Relaxed structures: amorphous Zn35In33Ga32 oxide

A learned potential made each cell by melting and quenching, and DFT then relaxed it at 0 K.

A cell of the glass, with its volume free (Ga14In14O57Zn15), relaxed in r2SCAN+rVV10:
100
Lattice="10.8641 0 0 0 10.8641 0 0 0 10.8641" pbc="T T T"
O 2.128 9.255 0.072
Ga 5.377 4.78 0.199
O 9.678 6.286 0.268
O 8.341 1.951 0.362
Zn 6.871 0.122 0.536
O 8.731 10.132 0.602
O 5.35 9.646 0.678
In 3.935 2.314 0.77
Zn 2.899 5.806 1.085
Zn 0.789 2.308 1.202
O 0.787 4.264 1.231
O 4.782 6.358 1.208
O 7.521 7.386 1.211
Zn 8.221 5.474 1.29
O 6.621 4.414 1.592
O 5.465 1.143 1.81
Ga 1.878 8.564 1.831
O 2.409 1.562 1.917
Ga 8.862 2.498 2.024
O 1.573 6.734 2.079
Zn 9.889 10.518 2.208
O 10.344 1.501 2.351
O 4.291 3.577 2.635
O 9.142 4.24 2.612
O 3.486 8.948 2.647
O 0.446 9.321 2.575
Zn 4.934 10.224 2.554
Zn 8.162 7.894 2.934
In 0.142 5.316 2.989
Ga 5.85 2.524 3.114
In 5.599 5.542 3.176
O 7.637 1.79 3.258
O 8.672 9.629 3.462
In 2.739 2.471 3.764
O 9.76 6.842 3.794
O 1.532 4.217 4.119
O 7.045 6.887 4.182
Zn 10.722 8.525 4.234
O 6.454 3.939 4.365
O 5.76 9.992 4.385
Zn 8.358 3.313 4.524
O 4.191 6.357 4.454
In 3.303 8.291 4.583
In 7.754 0.011 4.745
O 4.717 1.812 4.674
Zn 2.659 5.461 5.019
O 1.487 7.358 5.005
O 2.907 10.316 5.108
O 1.546 1.836 5.327
Ga 4.582 0.107 5.528
O 9.674 4.28 5.492
O 10.603 10.032 5.487
In 8.734 6.103 5.565
Ga 1.308 0.09 5.823
O 7.771 1.774 5.849
In 6.404 8.046 5.792
Zn 5.998 2.825 5.917
Zn 0.589 3.487 5.943
O 4.498 8.475 6.364
O 7.779 9.482 6.453
O 1.668 5.123 6.748
Ga 0.9 6.817 6.688
O 7.051 6.297 6.849
O 10.014 7.307 6.793
O 5.305 0.375 7.165
Zn 8.969 1.748 7.275
In 9.933 9.395 7.391
O 10.849 2.349 7.495
O 1.252 10.487 7.648
O 5.869 3.495 7.66
O 1.967 7.831 7.847
O 4.218 5.897 7.938
Ga 3.822 7.694 7.855
Ga 6.027 5.309 8.009
O 2.964 2.769 8.176
Zn 7.033 10.228 8.229
O 9.026 0.145 8.385
In 4.808 1.835 8.551
In 1.619 1.297 8.683
O 8.498 3.23 8.72
In 2.601 4.755 8.732
Ga 10.289 3.176 9.062
O 0.476 4.607 9.193
O 4.311 8.516 9.394
O 7.259 8.602 9.352
O 10.513 8.698 9.37
O 6.533 0.8 9.505
Ga 1.386 8.193 9.584
O 6.332 5.747 9.788
Ga 7.273 2.504 9.855
O 3.462 0.808 9.998
Zn 9.543 0.49 10.225
O 0.193 1.795 10.19
O 1.884 6.497 10.196
O 5.571 3.018 10.335
Ga 3.83 9.93 10.492
In 8.886 8.184 10.574
In 5.875 7.706 10.696
O 3.466 4.311 10.761
Ga 0.4 5.504 10.798

A cell of the glass, with its volume free (Ga13In15O57Zn15), relaxed in r2SCAN+rVV10:
100
Lattice="10.8093 0 0 0 10.8093 0 0 0 10.8093" pbc="T T T"
Ga 1.998 1.008 0.024
In 1.924 7.244 0.054
Ga 9.304 7.879 0.208
O 6.6 1.31 0.358
Zn 8.795 4.937 0.386
O 6.541 9.576 0.583
In 4.834 5.083 0.795
O 0.112 7.541 1.011
O 3.446 8.325 0.982
Zn 2.167 3.896 1.131
O 9.251 2.499 1.33
Zn 7.256 2.817 1.341
O 7.059 4.711 1.263
O 2.465 0.626 1.734
O 8.309 7.761 1.75
O 9.719 5.287 2.119
In 6.463 0.104 2.214
O 3.813 3.739 2.205
Zn 3.338 9.824 2.158
O 5.265 6.359 2.499
O 1.065 3.181 2.615
Ga 10.08 3.52 2.598
O 1.913 6.225 2.637
Ga 0.125 6.687 2.744
In 7.339 6.287 2.857
O 6.403 2.149 3.018
Zn 8.912 9.013 3.13
Zn 1.62 1.381 3.272
O 4.955 10.058 3.293
In 3.632 7.243 3.468
Zn 4.532 2.648 3.634
Zn 2.241 4.456 3.597
O 10.621 8.331 3.661
O 7.756 10.344 3.729
O 2.802 9.134 4.111
O 9.421 3.169 4.263
O 3.288 1.398 4.458
O 8.134 7.652 4.588
Zn 6.536 8.887 4.597
O 0.561 0.618 4.701
In 7.349 2.987 4.673
O 7.145 5.151 4.718
O 3.485 5.408 4.669
O 10.615 5.912 4.669
Zn 1.029 9.532 4.722
Ga 3.973 10.475 4.949
O 5.238 7.357 5.033
Ga 5.276 5.361 5.201
O 5.383 3.378 5.411
O 1.389 3.687 5.36
Ga 10.442 4.226 5.442
Ga 9.896 7.509 5.362
Zn 9.784 0.827 5.795
O 5.509 9.881 5.975
O 8.063 1.807 6.214
In 1.944 1.784 6.309
O 0.235 8.688 6.277
Zn 7.829 5.746 6.504
In 2.575 5.15 6.593
O 3.093 0.002 6.664
O 2.652 7.292 6.804
O 9.354 4.308 6.906
In 6.819 0.291 7.004
O 4.71 5.515 7.047
O 8.907 10.24 7.006
O 9.316 6.928 7.119
In 4.722 7.753 7.091
O 0.099 1.53 7.346
O 3.154 3.097 7.468
O 6.733 7.187 7.633
In 5.163 3.555 7.708
Ga 1.289 8.116 7.683
In 8.274 8.536 8.016
In 8.37 2.832 8.146
O 1.27 4.792 8.11
O 7.078 4.549 8.188
O 6.239 1.867 8.269
Ga 3.23 10.265 8.421
In 10.268 5.554 8.538
O 1.469 9.706 8.646
In 10.436 10.725 8.619
O 6.726 9.89 8.676
O 4.151 8.739 8.837
Ga 6.812 6.092 9.172
O 0.59 7.254 9.177
Zn 2.559 3.888 9.285
O 8.81 1.227 9.467
O 9.581 3.849 9.746
O 3.483 0.702 9.768
O 4.603 3.64 9.904
O 8.61 6.465 9.87
O 9.086 9.317 9.863
Zn 5.109 1.773 10.001
Ga 7.503 10.667 10.161
O 5.55 6.598 10.313
O 1.385 2.788 10.54
O 0.248 0.517 10.569
Ga 10.221 2.213 10.55
Zn 5.102 8.504 10.609
O 2.755 5.361 10.801

A cell of the glass, with its volume free (Ga14In14O57Zn15), relaxed in r2SCAN+rVV10:
100
Lattice="10.7001 0 0 0 10.7001 0 0 0 10.7001" pbc="T T T"
O 9.274 4.817 0.138
O 0.047 8.394 0.203
O 7.773 1.847 0.345
O 5.199 10.155 0.324
Zn 5.981 1.377 0.675
Ga 1.075 6.934 0.68
Ga 7.936 3.648 0.776
In 8.869 7.248 0.825
O 1.134 2.857 0.992
In 2.927 3.835 0.983
Ga 5.862 5.809 0.979
O 7.745 9.116 0.96
O 10.245 0.41 1.066
O 5.417 7.649 1.226
Zn 10.679 4.361 1.645
O 2.334 7.911 1.552
O 2.684 0.165 1.673
In 0.982 9.694 1.675
O 7.497 6.023 1.821
O 4.287 5.441 1.978
O 10.451 6.537 2.018
O 9.061 3.447 2.358
Ga 3.892 7.401 2.351
In 6.309 9.486 2.421
O 5.805 0.805 2.59
Zn 9.809 1.588 2.561
O 6.382 3.678 2.664
O 3.59 2.899 2.856
O 1.494 4.751 2.879
In 3.839 0.784 3.212
O 4.429 9.069 3.413
Ga 4.798 4.331 3.461
In 7.941 4.922 3.57
O 0.556 8.94 3.613
Zn 6.866 2.06 3.675
In 1.003 6.63 3.706
O 8.451 1.026 3.849
Zn 1.821 3.077 3.842
O 0.57 1.46 3.984
O 3.084 6.897 4.046
O 7.528 9.167 4.058
Zn 9.419 8.499 4.162
O 8.757 6.708 4.386
O 5.959 5.739 4.53
Ga 3.683 8.369 4.977
O 3.546 1.044 5.206
Zn 10.099 2.638 5.228
O 3.944 4.206 5.158
In 6.915 7.569 5.196
In 0.887 10.379 5.226
O 8.75 4.033 5.252
Ga 8.271 0.15 5.445
O 6.205 2.403 5.468
O 1.232 3.509 5.692
O 0.47 6.38 5.694
O 9.674 9.595 5.84
Ga 4.448 2.529 5.901
Ga 4.834 5.593 6.134
O 5.001 7.657 6.131
O 2.575 9.206 6.132
Zn 9.317 5.732 6.17
Ga 1.718 5.201 6.304
O 8.975 1.592 6.522
O 7.057 10.063 6.616
Zn 7.582 3.129 6.803
O 7.947 7.133 6.942
O 1.215 0.76 6.951
Zn 3.094 0.332 7.116
O 3.237 6.006 7.117
Zn 1.636 2.654 7.506
O 5.826 4.761 7.469
O 3.617 2.493 7.571
Zn 10.14 0.897 7.858
O 8.701 4.635 7.858
In 8.509 8.877 7.906
Ga 6.221 0.3 8.001
In 3.993 8.218 7.972
O 1.244 4.731 8.051
O 6.466 2.081 8.244
O 4.491 10.281 8.191
In 7.15 5.924 8.616
O 0.195 2.342 8.924
O 9.955 9.99 8.871
In 5.008 3.353 9.008
Ga 2.494 5.766 9.023
O 5.565 7.481 9.133
O 2.294 7.67 9.065
In 10.266 4.283 9.174
Zn 0.956 9.117 9.244
O 7.254 10.061 9.256
O 8.189 7.43 9.602
O 1.996 10.691 9.789
O 3.767 4.763 9.927
Ga 6.307 8.746 10.298
O 6.487 4.555 10.419
Zn 0.808 1.416 10.525
O 1.307 5.401 10.52
Zn 8.666 0.01 10.626
Ga 3.566 0.27 10.666
O 4.252 2.068 10.673

A cell of the glass, with its volume free (Ga14In14O57Zn15), relaxed in r2SCAN+rVV10:
100
Lattice="10.7768 0 0 0 10.7768 0 0 0 10.7768" pbc="T T T"
O 9.151 5.816 0.083
In 7.371 6.866 0.147
O 9.066 0.292 0.222
O 9.338 3.149 0.274
Zn 9.515 9.286 0.322
In 2.755 0.907 0.603
O 1.285 5.293 0.598
Zn 4.228 6.576 0.804
O 0.32 8.076 0.822
Zn 7.406 0.79 0.951
Zn 2.179 8.591 0.981
O 1.025 2.046 1.218
Zn 6.14 3.466 1.292
O 6.168 10.183 1.508
Zn 9.332 4.51 1.636
O 8.456 8.14 1.601
O 5.888 6.93 1.705
O 2.843 10.079 1.94
O 4.654 4.389 2.247
O 3.754 1.753 2.343
Ga 1.635 5.703 2.333
O 2.813 7.113 2.26
O 7.552 4.356 2.417
Zn 10.073 7.701 2.547
O 6.716 1.821 2.63
Ga 0.166 1.761 2.805
O 10.561 5.787 2.755
In 6.784 8.626 2.774
O 10.562 10.708 2.908
In 5.09 0.396 3
Ga 3.524 3.277 3.277
Zn 1.692 10.44 3.435
O 9.714 3 3.516
In 6.046 5.475 3.459
O 2.005 4.375 3.551
Zn 3.72 8.051 3.748
Ga 7.79 2.822 3.78
O 5.156 9.33 4.012
O 1.558 1.564 4.11
O 6.986 7.096 4.371
O 10.267 8.217 4.42
O 7.975 9.406 4.507
Zn 9.597 10.376 4.518
In 10.715 4.711 4.585
O 4.443 6.454 4.634
O 2.35 9.161 4.801
O 6.856 4.017 4.971
O 4.008 3.425 5.081
Ga 8.612 7.51 5.135
O 7.56 1.483 5.316
O 9.07 5.637 5.37
O 4.849 0.699 5.534
In 3.044 5.189 5.55
O 1.271 6.247 5.493
Ga 1.016 8.064 5.492
In 6.551 10.266 5.735
Ga 0.918 1.65 5.827
O 10.105 0.731 5.999
In 5.688 2.59 6.108
Zn 5.602 7.106 6.119
O 0.599 3.472 6.158
Zn 3.427 10.286 6.152
Ga 7.916 4.768 6.565
O 2.15 0.874 6.979
Ga 8.618 1.419 7.019
O 8.598 7.803 6.959
O 0.524 8.722 7.144
O 5.905 8.773 7.099
O 6.475 5.722 7.173
O 3.74 5.999 7.316
O 7.473 3.042 7.46
O 7.641 10.698 7.61
O 3.151 9.044 7.742
Ga 10.697 3.772 7.883
O 4.71 2.914 8.008
O 9.284 4.946 8.017
Ga 10.108 7.585 8.017
Ga 7.654 8.901 8.219
Zn 1.473 10.096 8.166
O 9.774 2.163 8.369
Zn 2.573 2.028 8.494
In 5.154 4.984 8.583
In 2.665 7.08 8.685
O 1.394 3.516 8.884
O 0.651 6.602 8.903
In 4.795 9.221 9.093
O 9.188 8.465 9.347
In 8.135 3.732 9.502
Ga 5.1 1.963 9.591
O 6.546 8.277 9.619
O 4.373 0.306 9.728
O 1.405 0.439 9.71
O 3.723 5.588 9.987
O 6.573 5.007 10.149
In 10.506 1.601 10.334
O 3.489 2.594 10.351
Zn 2.426 4.171 10.39
O 3.431 8.154 10.353
O 6.617 2.293 10.53
Ga 0.042 6.456 10.654

A cell of the glass, with its volume free (Ga14In14O57Zn15), relaxed in r2SCAN+rVV10:
100
Lattice="11.01 0 0 0 11.01 0 0 0 11.01" pbc="T T T"
Zn 6.087 6.139 0.051
O 0.76 9.656 0.115
O 5.436 8.012 0.18
Zn 7.903 0.817 0.56
Ga 8.995 6.326 0.627
Ga 9.953 3.408 0.717
Zn 4.338 1.496 0.778
O 8.298 2.66 0.944
O 3.381 10.841 0.858
O 2.793 2.838 1.034
Ga 6.761 9.129 0.992
O 9.422 10.704 1.015
O 10.665 7.092 1.09
Zn 4.109 4.381 1.202
In 3.67 7.593 1.445
O 5.416 2.894 1.548
O 8.059 7.925 1.723
O 2.853 5.728 1.761
In 10.095 8.996 1.83
O 6.653 10.836 1.795
Ga 7.148 3.803 1.872
O 8.701 5.068 1.942
O 6.08 5.461 1.887
O 0.221 3.824 2.136
Zn 1.013 5.756 2.111
O 2.023 8.55 2.417
Ga 2.415 10.371 2.386
O 1.077 0.585 2.828
In 1.748 2.529 2.768
O 5.158 8.141 2.759
In 6.806 6.908 3.327
Zn 9.91 4.636 3.355
Ga 7.009 0.068 3.621
O 7.188 3.252 3.6
Zn 5.217 3.012 3.68
O 10.588 9.251 3.774
O 3.621 10.385 3.806
Zn 10.545 0.146 3.942
O 0.291 6.145 3.857
O 3.386 2.321 4.016
O 8.676 0.763 4.099
In 1.132 7.996 4.368
O 6.69 9.407 4.408
Ga 4.677 8.813 4.459
O 5.742 1.091 4.704
O 8.165 6.362 4.891
Ga 3.873 0.744 5.012
O 9.787 4.035 5.106
Zn 7.758 4.279 5.134
O 5.517 7.07 5.247
O 2.996 8.07 5.258
O 5.62 4.144 5.416
O 10.808 0.947 5.819
Ga 8.989 1.407 5.835
In 10.142 5.921 5.797
Zn 6.2 2.398 6.086
O 0.066 7.649 6.198
O 4.675 9.926 6.153
Zn 6.596 10.13 6.23
Zn 7.245 7.369 6.292
Ga 5.129 5.622 6.412
O 8.072 2.816 6.615
O 3.046 1.026 6.711
O 7.995 0.209 6.88
Ga 3.42 8.784 6.921
In 1.046 0.292 7.279
O 6.707 5.87 7.482
O 3.947 4.877 7.623
O 7.142 8.729 7.628
O 1.964 9.461 7.806
O 5.733 1.891 7.862
O 9.614 5.401 7.88
Zn 0.27 8.392 7.898
O 4.248 7.557 8.029
Ga 4.19 0.943 8.215
Zn 7.78 2.187 8.483
O 10.445 10.041 8.494
In 8.393 10.141 8.612
Ga 7.944 5.341 8.728
In 5.135 3.73 8.937
O 0.816 6.912 9.035
O 4.372 10.316 9.016
Ga 10.982 5.253 9.117
In 3.018 6.148 9.1
O 1.544 0.762 9.25
O 1.61 4.435 9.197
In 5.664 8.637 9.165
O 7.165 3.81 9.393
O 8.654 0.971 9.65
O 3.937 2.122 9.705
In 2.593 9.985 10.07
In 1.922 2.654 10.166
O 7.802 6.522 10.202
O 7.166 9.704 10.254
In 10.624 0.257 10.388
O 4.517 5.182 10.373
O 2.832 7.837 10.521
O 9.978 4.92 10.619
Zn 0.897 7.747 10.794
O 0.032 2.217 10.888
